Relaxed crystal structures

K2GaAlSe4 (C2/c), relaxed in r2SCAN:
{"group": "C2/c", "cell": {"a": 10.945, "b": 10.94, "c": 15.468, "beta": 100.2}, "sites": [["K", "8f", 0.4604, 0.1911, 0.1091], ["K", "8f", 0.2176, 0.0643, 0.6132], ["Ga", "8f", 0.3979, 0.1894, 0.8367], ["Al", "8f", 0.1449, 0.0638, 0.338], ["Se", "4e", 0, 0.9322, 0.25], ["Se", "4e", 0, 0.4459, 0.25], ["Se", "8f", 0.2064, 0.4372, 0.0692], ["Se", "8f", 0.2571, 0.1853, 0.2508], ["Se", "8f", 0.4528, 0.3123, 0.566]]}

GaAlI4 (C2/c), relaxed in r2SCAN:
{"group": "I2/a", "cell": {"a": 6.966, "b": 19.076, "c": 7.679, "beta": 90.37}, "sites": [["Ga", "4e", 0.25, 0.6541, 0], ["Al", "4e", 0.25, 0.132, 0], ["I", "8f", 0.5041, 0.2094, 0.1548], ["I", "8f", 0.4166, 0.4377, 0.2642]]}

Bi2Ga2Al2O9 (Pbam), relaxed in HSEsol:
{"group": "Pbam", "cell": {"a": 7.798, "b": 8.132, "c": 5.721}, "sites": [["Bi", "4g", 0.1696, 0.1655, 0], ["Al", "4f", 0.5, 0, 0.2576], ["Ga", "4h", 0.3477, 0.3348, 0.5], ["O", "2b", 0, 0, 0.5], ["O", "8i", 0.3698, 0.1997, 0.243], ["O", "4h", 0.1283, 0.41, 0.5], ["O", "4g", 0.1415, 0.428, 0]]}

KInGaAlS4 (C2/c), relaxed in HSEsol:
{"group": "C2/c", "cell": {"a": 10.301, "b": 10.253, "c": 15.023, "beta": 101.1}, "sites": [["K", "8f", 0.4503, 0.2017, 0.1063], ["In", "8f", 0.2389, 0.0842, 0.6169], ["Ga", "8f", 0.3994, 0.1836, 0.8362], ["Al", "8f", 0.1463, 0.0677, 0.3379], ["S", "4e", 0, 0.9398, 0.25], ["S", "4e", 0, 0.4524, 0.25], ["S", "8f", 0.2043, 0.4396, 0.0733], ["S", "8f", 0.2556, 0.1929, 0.2539], ["S", "8f", 0.4418, 0.2984, 0.5705]]}

TlGa3Al4I16 (P2), relaxed in r2SCAN:
{"group": "P2", "cell": {"a": 11.148, "b": 8.316, "c": 10.934, "beta": 89.83}, "sites": [["Tl", "1a", 0, 0.6415, 0], ["Ga", "1b", 0, 0.9101, 0.5], ["Ga", "1c", 0.5, 0.0982, 0], ["Ga", "1d", 0.5, 0.4086, 0.5], ["Al", "2e", 0.9286, 0.2528, 0.7495], ["Al", "2e", 0.5641, 0.75, 0.7494], ["I", "2e", 0.7961, 0.3258, 0.931], ["I", "2e", 0.803, 0.1693, 0.5637], ["I", "2e", 0.6942, 0.6725, 0.5653], ["I", "2e", 0.6928, 0.8267, 0.9348], ["I", "2e", 0.061, 0.0067, 0.7904], ["I", "2e", 0.0567, 0.4988, 0.7019], ["I", "2e", 0.4387, 1.0008, 0.7103], ["I", "2e", 0.4346, 0.5031, 0.7892]]}

TlGa3Al4I16 (P2), relaxed in HSEsol:
{"group": "P2", "cell": {"a": 10.88, "b": 8.096, "c": 10.719, "beta": 89.72}, "sites": [["Tl", "1a", 0, 0.6486, 0], ["Ga", "1b", 0, 0.8926, 0.5], ["Ga", "1c", 0.5, 0.117, 0], ["Ga", "1d", 0.5, 0.3918, 0.5], ["Al", "2e", 0.9262, 0.2533, 0.7478], ["Al", "2e", 0.5655, 0.751, 0.7492], ["I", "2e", 0.7938, 0.3258, 0.9341], ["I", "2e", 0.7995, 0.1688, 0.56], ["I", "2e", 0.6964, 0.6723, 0.562], ["I", "2e", 0.6933, 0.8279, 0.9384], ["I", "2e", 0.0624, 0.0038, 0.7887], ["I", "2e", 0.0563, 0.505, 0.7004], ["I", "2e", 0.4383, 0.0075, 0.71], ["I", "2e", 0.4331, 0.499, 0.7887]]}

TlGa4Al3I16 (P1), relaxed in r2SCAN:
{"group": "P1", "cell": {"a": 11.142, "b": 8.311, "c": 10.92, "alpha": 90.02, "beta": 89.79, "gamma": 90}, "sites": [["Tl", "1a", 0, 0.6425, 0.0001], ["Ga", "1a", -0.0004, 0.9091, 0.4998], ["Ga", "1a", 0.5003, 0.0994, -0.0008], ["Ga", "1a", 0.5002, 0.4074, 0.5002], ["Ga", "1a", 0.9278, 0.2529, 0.7496], ["Al", "1a", 0.0709, 0.2529, 0.2506], ["Al", "1a", 0.5641, 0.75, 0.7492], ["Al", "1a", 0.436, 0.75, 0.2504], ["I", "1a", 0.7945, 0.3276, 0.9321], ["I", "1a", 0.8016, 0.1675, 0.5627], ["I", "1a", 0.0614, 0.0053, 0.7908], ["I", "1a", 0.0568, 0.5002, 0.7012], ["I", "1a", 0.2033, 0.3258, 0.0685], ["I", "1a", 0.1963, 0.1694, 0.4366], ["I", "1a", 0.9383, 0.0067, 0.2097], ["I", "1a", 0.9429, 0.4991, 0.2983], ["I", "1a", 0.6944, 0.6712, 0.5652], ["I", "1a", 0.6929, 0.828, 0.9344], ["I", "1a", 0.4384, 0.0007, 0.71], ["I", "1a", 0.4342, 0.5033, 0.7893], ["I", "1a", 0.3059, 0.6719, 0.4347], ["I", "1a", 0.3073, 0.8274, 0.0652], ["I", "1a", 0.5615, 0.0009, 0.29], ["I", "1a", 0.5655, 0.5028, 0.2101]]}

InGa3Al4I16 (P2), relaxed in HSEsol:
{"group": "P2", "cell": {"a": 10.867, "b": 8.101, "c": 10.703, "beta": 89.65}, "sites": [["In", "1a", 0, 0.6397, 0], ["Ga", "1b", 0, 0.8926, 0.5], ["Ga", "1c", 0.5, 0.1144, 0], ["Ga", "1d", 0.5, 0.3923, 0.5], ["Al", "2e", 0.9272, 0.252, 0.7482], ["Al", "2e", 0.566, 0.7511, 0.7493], ["I", "2e", 0.7956, 0.326, 0.9357], ["I", "2e", 0.7995, 0.1692, 0.5605], ["I", "2e", 0.6969, 0.6725, 0.5614], ["I", "2e", 0.6946, 0.828, 0.938], ["I", "2e", 0.062, 0.0017, 0.7891], ["I", "2e", 0.0575, 0.5038, 0.7015], ["I", "2e", 0.4379, 0.0068, 0.7098], ["I", "2e", 0.4341, 0.4987, 0.7894]]}

TlGa3Al4I16 (P1), relaxed in r2SCAN:
{"group": "P1", "cell": {"a": 12.356, "b": 11.932, "c": 7.167, "alpha": 90.2, "beta": 89.81, "gamma": 90.01}, "sites": [["Tl", "1a", 0.117, 0.2061, 0.6449], ["Ga", "1a", 0.3893, 0.7845, 0.0533], ["Ga", "1a", 0.8908, 0.707, 0.9457], ["Ga", "1a", 0.6145, 0.2842, 0.4479], ["Al", "1a", 0.0357, 0.468, 0.2308], ["Al", "1a", 0.4695, 0.5334, 0.7285], ["Al", "1a", 0.966, 0.969, 0.2723], ["Al", "1a", 0.531, 0.0339, 0.7721], ["I", "1a", 0.0279, 0.4862, 0.5838], ["I", "1a", 0.4751, 0.525, 0.0827], ["I", "1a", 0.9743, 0.9782, 0.9166], ["I", "1a", 0.5219, 0.0252, 0.4186], ["I", "1a", 0.1509, 0.2992, 0.1405], ["I", "1a", 0.3552, 0.7034, 0.637], ["I", "1a", 0.8515, 0.7967, 0.3559], ["I", "1a", 0.645, 0.2045, 0.8641], ["I", "1a", 0.3399, 0.0439, 0.9082], ["I", "1a", 0.1568, 0.9529, 0.4029], ["I", "1a", 0.6611, 0.5421, 0.5984], ["I", "1a", 0.8441, 0.4569, 0.0987], ["I", "1a", 0.3815, 0.3581, 0.5841], ["I", "1a", 0.1209, 0.6447, 0.0852], ["I", "1a", 0.6192, 0.8587, 0.912], ["I", "1a", 0.8754, 0.1427, 0.4118]]}

TlGa3Al4I16 (P1), relaxed in r2SCAN:
{"group": "P1", "cell": {"a": 8.182, "b": 8.67, "c": 15.135, "alpha": 89.79, "beta": 89.94, "gamma": 89.67}, "sites": [["Tl", "1a", 0.3493, -0.0784, 0.3521], ["Ga", "1a", 0.8628, 0.4085, 0.1442], ["Ga", "1a", 0.8551, 1.0475, 0.6546], ["Ga", "1a", 0.3493, 0.5453, 0.8491], ["Al", "1a", 0.7937, 0.2647, 0.8951], ["Al", "1a", 0.2901, 0.7624, 0.6138], ["Al", "1a", 0.2932, 0.678, 0.1033], ["Al", "1a", 0.8016, 0.1863, 0.3977], ["I", "1a", 0.7961, 0.1015, 0.0355], ["I", "1a", 0.2869, 0.5928, 0.4778], ["I", "1a", 0.2943, 0.8426, 0.9631], ["I", "1a", 0.8002, 0.3463, 0.5389], ["I", "1a", 0.7618, 0.5479, 0.9397], ["I", "1a", 0.2587, 0.0482, 0.5715], ["I", "1a", 0.2558, 0.3939, 0.0616], ["I", "1a", 0.7754, 0.9014, 0.4392], ["I", "1a", 1.0575, 0.2181, 0.8079], ["I", "1a", 0.0588, 0.6917, 0.7197], ["I", "1a", 0.057, 0.7568, 0.204], ["I", "1a", 1.0635, 0.2388, 0.31], ["I", "1a", 0.5623, 0.1892, 0.7917], ["I", "1a", 0.5566, 0.7185, 0.6991], ["I", "1a", 0.56, 0.7208, 0.1864], ["I", "1a", 0.5686, 0.2672, 0.2954]]}

GaAlI4 (Pna21), relaxed in r2SCAN:
{"group": "Pna2_1", "cell": {"a": 14.904, "b": 8.655, "c": 8.152}, "sites": [["Ga", "4a", 0.8488, 0.0721, 0.352], ["Al", "4a", 0.8938, 0.7937, 0.7905], ["I", "4a", 0.0354, 0.6281, 0.7929], ["I", "4a", 0.9384, 0.0774, 0.7565], ["I", "4a", 0.806, 0.7478, 0.0557], ["I", "4a", 0.7889, 0.7163, 0.5577]]}
